Relaxed structures from a DFT study of these cases:
- W (Im-3m)
- pseudomorphic W on Ir(111)

They can include metastable forms and reference structures, such as a clean host or a free molecule. Learned potentials proposed many of the starting structures, and made any amorphous part.

Whole layers (Ir8W), relaxed in r2SCAN+rVV10 with the first 2 atoms held:
9
Lattice="2.7111 0 0 1.3555 2.3478 0 0 0 37.5" pbc="T T F"
Ir 1.355 0.783 2
Ir 2.711 1.565 4.214
Ir 0.001 0.001 6.408
Ir 1.358 0.784 8.63
Ir 2.714 1.567 10.848
Ir 0.004 0.002 13.055
Ir 1.361 0.786 15.255
Ir 2.718 1.569 17.572
W 0.008 0.005 19.737

Whole layers (Ir8W), relaxed in r2SCAN+rVV10 with the first 2 atoms held:
9
Lattice="2.7111 0 0 1.3555 2.3478 0 0 0 37.5" pbc="T T F"
Ir 1.355 0.783 2
Ir 2.711 1.565 4.214
Ir 4.065 2.347 6.407
Ir 1.352 0.781 8.63
Ir 2.707 1.563 10.844
Ir 4.061 2.345 13.054
Ir 1.349 0.779 15.258
Ir 2.704 1.561 17.549
W 1.349 0.779 19.702

Whole layers (Ir8W), relaxed in PBEsol with the first 2 atoms held:
9
Lattice="2.7085 0 0 1.3542 2.3456 0 0 0 37.4648" pbc="T T F"
Ir 1.354 0.782 1.998
Ir 2.708 1.564 4.21
Ir 4.062 2.345 6.402
Ir 1.352 0.781 8.621
Ir 2.705 1.562 10.833
Ir 4.058 2.343 13.041
Ir 1.349 0.779 15.243
Ir 2.702 1.56 17.526
W 1.347 0.778 19.678

Whole layers (Ir8W), relaxed in rev-vdW-DF2 with the first 2 atoms held:
9
Lattice="2.7288 0 0 1.3644 2.3632 0 0 0 37.7456" pbc="T T F"
Ir 1.364 0.788 2.013
Ir 2.729 1.575 4.241
Ir 4.092 2.362 6.449
Ir 1.362 0.786 8.685
Ir 2.725 1.573 10.914
Ir 4.088 2.361 13.138
Ir 1.359 0.784 15.357
Ir 2.722 1.571 17.661
W 1.357 0.783 19.822

Whole layers (Ir8W), relaxed in RPBE with the first 2 atoms held:
9
Lattice="2.7481 0 0 1.374 2.3799 0 0 0 38.0126" pbc="T T F"
Ir 1.374 0.793 2.027
Ir 2.748 1.587 4.271
Ir 0 0 6.493
Ir 1.373 0.793 8.746
Ir 2.747 1.586 10.99
Ir 4.121 2.379 13.231
Ir 1.373 0.792 15.463
Ir 2.746 1.585 17.791
W 1.372 0.792 19.963

Whole layers (Ir8W2), relaxed in r2SCAN+rVV10 with the first 2 atoms held:
10
Lattice="2.7111 0 0 1.3555 2.3478 0 0 0 37.5" pbc="T T F"
Ir 1.355 0.783 2
Ir 2.711 1.565 4.214
Ir 0.001 0 6.408
Ir 1.358 0.783 8.63
Ir 2.713 1.566 10.845
Ir 0.002 0.002 13.056
Ir 1.36 0.783 15.268
Ir 2.711 1.568 17.533
W 1.348 0.79 19.721
W 2.912 1.437 22.152

Whole layers (Ir8W2), relaxed in r2SCAN+rVV10 with the first 2 atoms held:
10
Lattice="2.7111 0 0 1.3555 2.3478 0 0 0 37.5" pbc="T T F"
Ir 1.355 0.783 2
Ir 2.711 1.565 4.214
Ir 1.354 2.346 6.408
Ir 1.352 0.778 8.63
Ir 2.707 1.559 10.844
Ir 4.062 2.342 13.055
Ir 1.351 0.776 15.267
Ir 2.705 1.558 17.529
W 1.337 0.769 19.727
W 2.815 0.397 22.146

Whole layers (Ir8W2), relaxed in PBEsol with the first 2 atoms held:
10
Lattice="2.7085 0 0 1.3542 2.3456 0 0 0 37.4648" pbc="T T F"
Ir 1.354 0.782 1.998
Ir 2.708 1.564 4.21
Ir 2.708 0.002 6.402
Ir 1.353 0.785 8.621
Ir 2.706 1.569 10.833
Ir 2.705 0.006 13.043
Ir 1.351 0.788 15.253
Ir 2.704 1.572 17.513
W 1.346 0.792 19.695
W 2.806 1.518 22.126

Whole layers (Ir8W2), relaxed in rev-vdW-DF2 with the first 2 atoms held:
10
Lattice="2.7288 0 0 1.3644 2.3632 0 0 0 37.7456" pbc="T T F"
Ir 1.364 0.788 2.013
Ir 2.729 1.575 4.241
Ir 1.364 2.363 6.449
Ir 1.364 0.787 8.685
Ir 2.728 1.575 10.914
Ir 4.091 2.363 13.139
Ir 1.364 0.786 15.365
Ir 2.725 1.575 17.644
W 1.352 0.792 19.838
W 2.915 1.458 22.273

Whole layers (Ir8W2), relaxed in RPBE with the first 2 atoms held:
10
Lattice="2.7481 0 0 1.374 2.3799 0 0 0 38.0126" pbc="T T F"
Ir 1.374 0.793 2.027
Ir 2.748 1.587 4.271
Ir 0.001 0.001 6.494
Ir 1.376 0.794 8.745
Ir 2.75 1.589 10.99
Ir 2.749 0.003 13.232
Ir 1.377 0.795 15.473
Ir 2.748 1.591 17.773
W 1.366 0.802 19.979
W 2.922 1.488 22.435

Whole layers (Ir8W3), relaxed in r2SCAN+rVV10 with the first 2 atoms held:
11
Lattice="2.7111 0 0 1.3555 2.3478 0 0 0 37.5" pbc="T T F"
Ir 1.355 0.783 2
Ir 2.711 1.565 4.214
Ir 4.064 2.347 6.408
Ir 1.35 0.78 8.63
Ir 2.703 1.562 10.845
Ir 4.057 2.345 13.055
Ir 1.343 0.775 15.266
Ir 2.699 1.566 17.536
W 1.351 0.794 19.723
W 2.664 1.225 22.19
W 2.234 2.307 24.572

Whole layers (Ir8W3), relaxed in r2SCAN+rVV10 with the first 2 atoms held:
11
Lattice="2.7111 0 0 1.3555 2.3478 0 0 0 37.5" pbc="T T F"
Ir 1.355 0.783 2
Ir 2.711 1.565 4.214
Ir 1.356 2.347 6.407
Ir 1.357 0.781 8.629
Ir 2.713 1.564 10.844
Ir 1.358 2.347 13.054
Ir 1.36 0.778 15.264
Ir 2.714 1.572 17.534
W 1.351 0.802 19.721
W 2.756 1.237 22.187
W 3.183 2.32 24.57

Whole layers (Ir8W3), relaxed in PBEsol with the first 2 atoms held:
11
Lattice="2.7085 0 0 1.3542 2.3456 0 0 0 37.4648" pbc="T T F"
Ir 1.354 0.782 1.998
Ir 2.708 1.564 4.21
Ir 1.354 2.345 6.402
Ir 1.354 0.782 8.621
Ir 2.708 1.564 10.834
Ir 0 0.001 13.042
Ir 1.355 0.78 15.251
Ir 2.708 1.571 17.515
W 1.345 0.799 19.699
W 2.746 1.278 22.159
W 1.812 0.037 24.537

Whole layers (Ir8W3), relaxed in rev-vdW-DF2 with the first 2 atoms held:
11
Lattice="2.7288 0 0 1.3644 2.3632 0 0 0 37.7456" pbc="T T F"
Ir 1.364 0.788 2.013
Ir 2.729 1.575 4.241
Ir 1.364 2.363 6.449
Ir 1.364 0.787 8.684
Ir 2.729 1.575 10.913
Ir 0 0 13.137
Ir 1.365 0.784 15.361
Ir 2.727 1.582 17.647
W 1.354 0.805 19.84
W 2.764 1.262 22.311
W 3.184 2.354 24.696

Whole layers (Ir8W3), relaxed in RPBE with the first 2 atoms held:
11
Lattice="2.7481 0 0 1.374 2.3799 0 0 0 38.0126" pbc="T T F"
Ir 1.374 0.793 2.027
Ir 2.748 1.587 4.271
Ir 1.374 2.379 6.494
Ir 1.374 0.792 8.746
Ir 2.748 1.585 10.992
Ir 1.374 2.378 13.232
Ir 1.374 0.787 15.472
Ir 2.747 1.59 17.778
W 1.364 0.806 19.985
W 2.78 1.305 22.481
W 1.875 0.018 24.881

Whole layers (Ir8W), relaxed in r2SCAN+rVV10 with the first 2 atoms held:
9
Lattice="2.7111 0 0 1.3555 2.3478 0 0 0 37.5" pbc="T T F"
Ir 1.355 0.783 2
Ir 2.711 1.565 4.214
Ir 0 0 6.408
Ir 1.355 0.782 8.634
Ir 2.711 1.565 10.843
Ir 4.066 2.347 13.047
Ir 1.354 0.782 15.321
W 2.709 1.564 17.583
Ir 4.065 2.347 19.73

Whole layers (Ir8W), relaxed in r2SCAN+rVV10 with the first 2 atoms held:
9
Lattice="2.7111 0 0 1.3555 2.3478 0 0 0 37.5" pbc="T T F"
Ir 1.355 0.783 2
Ir 2.711 1.565 4.214
Ir 2.711 0 6.407
Ir 1.355 0.782 8.631
Ir 2.71 1.565 10.839
Ir 4.065 2.347 13.038
Ir 1.354 0.782 15.332
W 2.709 1.564 17.558
Ir 1.354 0.782 19.681

Whole layers (Ir8W), relaxed in PBEsol with the first 2 atoms held:
9
Lattice="2.7085 0 0 1.3542 2.3456 0 0 0 37.4648" pbc="T T F"
Ir 1.354 0.782 1.998
Ir 2.708 1.564 4.21
Ir 4.062 2.345 6.402
Ir 1.353 0.781 8.624
Ir 2.707 1.563 10.831
Ir 4.061 2.344 13.029
Ir 1.351 0.78 15.317
W 2.705 1.562 17.542
Ir 1.351 0.78 19.663

Whole layers (Ir8W), relaxed in rev-vdW-DF2 with the first 2 atoms held:
9
Lattice="2.7288 0 0 1.3644 2.3632 0 0 0 37.7456" pbc="T T F"
Ir 1.364 0.788 2.013
Ir 2.729 1.575 4.241
Ir 4.092 2.363 6.45
Ir 1.362 0.786 8.688
Ir 2.725 1.573 10.911
Ir 4.088 2.361 13.125
Ir 1.358 0.784 15.436
W 2.721 1.571 17.669
Ir 1.357 0.784 19.8

Whole layers (Ir8W), relaxed in RPBE with the first 2 atoms held:
9
Lattice="2.7481 0 0 1.374 2.3799 0 0 0 38.0126" pbc="T T F"
Ir 1.374 0.793 2.027
Ir 2.748 1.587 4.271
Ir 0 0 6.494
Ir 1.374 0.793 8.749
Ir 2.748 1.587 10.989
Ir 2.748 0 13.217
Ir 1.373 0.793 15.548
W 2.746 1.586 17.796
Ir 1.372 0.792 19.942
